Relaxed structures: Mg2Hg2ZnTe5

Biaxial strain was applied to Mg2Hg2ZnTe5 in the (001) plane. Positive strain is tensile. Indices refer to the conventional cell of the ordered crystal (I-4m2). The atoms and the rest of the lattice relaxed, so that the only stress is the imposed one.

Mg2Hg2ZnTe5 (I-4m2), relaxed in r2SCAN (VASP):
{"group": "I-4m2", "cell": {"a": 4.556, "c": 32.184}, "sites": [["Hg", "4e", 0, 0, 0.1977], ["Mg", "4e", 0, 0, 0.4048], ["Te", "2c", 0, 0.5, 0.25], ["Te", "4f", 0, 0.5, 0.0449], ["Te", "4f", 0, 0.5, 0.6449], ["Zn", "2a", 0, 0, 0]]}

Mg2Hg2ZnTe5 (I-4m2), relaxed in OFR2 (VASP):
{"group": "I-4m2", "cell": {"a": 4.516, "c": 31.951}, "sites": [["Hg", "4e", 0, 0, 0.1977], ["Mg", "4e", 0, 0, 0.405], ["Te", "2c", 0, 0.5, 0.25], ["Te", "4f", 0, 0.5, 0.0447], ["Te", "4f", 0, 0.5, 0.6449], ["Zn", "2a", 0, 0, 0]]}

Mg2Hg2ZnTe5 (I-4m2), -1% biaxial strain in the (001) plane, relaxed in r2SCAN (VASP):
{"group": "I-4m2", "cell": {"a": 4.51, "c": 32.599}, "sites": [["Hg", "4e", 0, 0, 0.1978], ["Mg", "4e", 0, 0, 0.4048], ["Te", "2c", 0, 0.5, 0.25], ["Te", "4f", 0, 0.5, 0.0449], ["Te", "4f", 0, 0.5, 0.645], ["Zn", "2a", 0, 0, 0]]}

Mg2Hg2ZnTe5 (I-4m2), -1% biaxial strain in the (001) plane, relaxed in PBEsol (VASP):
{"group": "I-4m2", "cell": {"a": 4.484, "c": 32.371}, "sites": [["Hg", "4e", 0, 0, 0.1981], ["Mg", "4e", 0, 0, 0.4046], ["Te", "2c", 0, 0.5, 0.25], ["Te", "4f", 0, 0.5, 0.0446], ["Te", "4f", 0, 0.5, 0.6458], ["Zn", "2a", 0, 0, 0]]}

Mg2Hg2ZnTe5 (I-4m2), -1% biaxial strain in the (001) plane, relaxed in OFR2 (VASP):
{"group": "I-4m2", "cell": {"a": 4.471, "c": 32.388}, "sites": [["Hg", "4e", 0, 0, 0.1977], ["Mg", "4e", 0, 0, 0.4049], ["Te", "2c", 0, 0.5, 0.25], ["Te", "4f", 0, 0.5, 0.0446], ["Te", "4f", 0, 0.5, 0.6449], ["Zn", "2a", 0, 0, 0]]}

Mg2Hg2ZnTe5 (I-4m2), +1% biaxial strain in the (001) plane, relaxed in r2SCAN (VASP):
{"group": "I-4m2", "cell": {"a": 4.602, "c": 31.759}, "sites": [["Hg", "4e", 0, 0, 0.1977], ["Mg", "4e", 0, 0, 0.4048], ["Te", "2c", 0, 0.5, 0.25], ["Te", "4f", 0, 0.5, 0.0449], ["Te", "4f", 0, 0.5, 0.6448], ["Zn", "2a", 0, 0, 0]]}

Mg2Hg2ZnTe5 (I-4m2), +1% biaxial strain in the (001) plane, relaxed in PBEsol (VASP):
{"group": "I-4m2", "cell": {"a": 4.575, "c": 31.51}, "sites": [["Hg", "4e", 0, 0, 0.198], ["Mg", "4e", 0, 0, 0.4046], ["Te", "2c", 0, 0.5, 0.25], ["Te", "4f", 0, 0.5, 0.0446], ["Te", "4f", 0, 0.5, 0.6456], ["Zn", "2a", 0, 0, 0]]}

Mg2Hg2ZnTe5 (I-4m2), +1% biaxial strain in the (001) plane, relaxed in OFR2 (VASP):
{"group": "I-4m2", "cell": {"a": 4.561, "c": 31.473}, "sites": [["Hg", "4e", 0, 0, 0.1977], ["Mg", "4e", 0, 0, 0.4049], ["Te", "2c", 0, 0.5, 0.25], ["Te", "4f", 0, 0.5, 0.0447], ["Te", "4f", 0, 0.5, 0.6448], ["Zn", "2a", 0, 0, 0]]}

Mg2Hg2ZnTe5 (I-4m2), +2% biaxial strain in the (001) plane, relaxed in r2SCAN (VASP):
{"group": "I-4m2", "cell": {"a": 4.647, "c": 31.324}, "sites": [["Hg", "4e", 0, 0, 0.1977], ["Mg", "4e", 0, 0, 0.4049], ["Te", "2c", 0, 0.5, 0.25], ["Te", "4f", 0, 0.5, 0.0449], ["Te", "4f", 0, 0.5, 0.6447], ["Zn", "2a", 0, 0, 0]]}

Mg2Hg2ZnTe5 (I-4m2), +2% biaxial strain in the (001) plane, relaxed in PBEsol (VASP):
{"group": "I-4m2", "cell": {"a": 4.62, "c": 31.067}, "sites": [["Hg", "4e", 0, 0, 0.198], ["Mg", "4e", 0, 0, 0.4047], ["Te", "2c", 0, 0.5, 0.25], ["Te", "4f", 0, 0.5, 0.0446], ["Te", "4f", 0, 0.5, 0.6455], ["Zn", "2a", 0, 0, 0]]}

Mg2Hg2ZnTe5 (I-4m2), +2% biaxial strain in the (001) plane, relaxed in OFR2 (VASP):
{"group": "I-4m2", "cell": {"a": 4.606, "c": 31.015}, "sites": [["Hg", "4e", 0, 0, 0.1976], ["Mg", "4e", 0, 0, 0.405], ["Te", "2c", 0, 0.5, 0.25], ["Te", "4f", 0, 0.5, 0.0447], ["Te", "4f", 0, 0.5, 0.6447], ["Zn", "2a", 0, 0, 0]]}

Mg2Hg2ZnTe5 (I-4m2), +2% biaxial strain in the (001) plane, other dimensions held, relaxed in r2SCAN (VASP):
{"group": "I-4m2", "cell": {"a": 4.647, "c": 32.187}, "sites": [["Hg", "4e", 0, 0, 0.1978], ["Mg", "4e", 0, 0, 0.4047], ["Te", "2c", 0, 0.5, 0.25], ["Te", "4f", 0, 0.5, 0.0449], ["Te", "4f", 0, 0.5, 0.645], ["Zn", "2a", 0, 0, 0]]}

Mg2Hg2ZnTe5 (I-4m2), +2% biaxial strain in the (001) plane, other dimensions held, relaxed in PBEsol (VASP):
{"group": "I-4m2", "cell": {"a": 4.62, "c": 31.946}, "sites": [["Hg", "4e", 0, 0, 0.1982], ["Mg", "4e", 0, 0, 0.4045], ["Te", "2c", 0, 0.5, 0.25], ["Te", "4f", 0, 0.5, 0.0446], ["Te", "4f", 0, 0.5, 0.6459], ["Zn", "2a", 0, 0, 0]]}

Mg2Hg2ZnTe5 (I-4m2), +2% biaxial strain in the (001) plane, other dimensions held, relaxed in OFR2 (VASP):
{"group": "I-4m2", "cell": {"a": 4.606, "c": 31.95}, "sites": [["Hg", "4e", 0, 0, 0.1978], ["Mg", "4e", 0, 0, 0.4049], ["Te", "2c", 0, 0.5, 0.25], ["Te", "4f", 0, 0.5, 0.0447], ["Te", "4f", 0, 0.5, 0.645], ["Zn", "2a", 0, 0, 0]]}
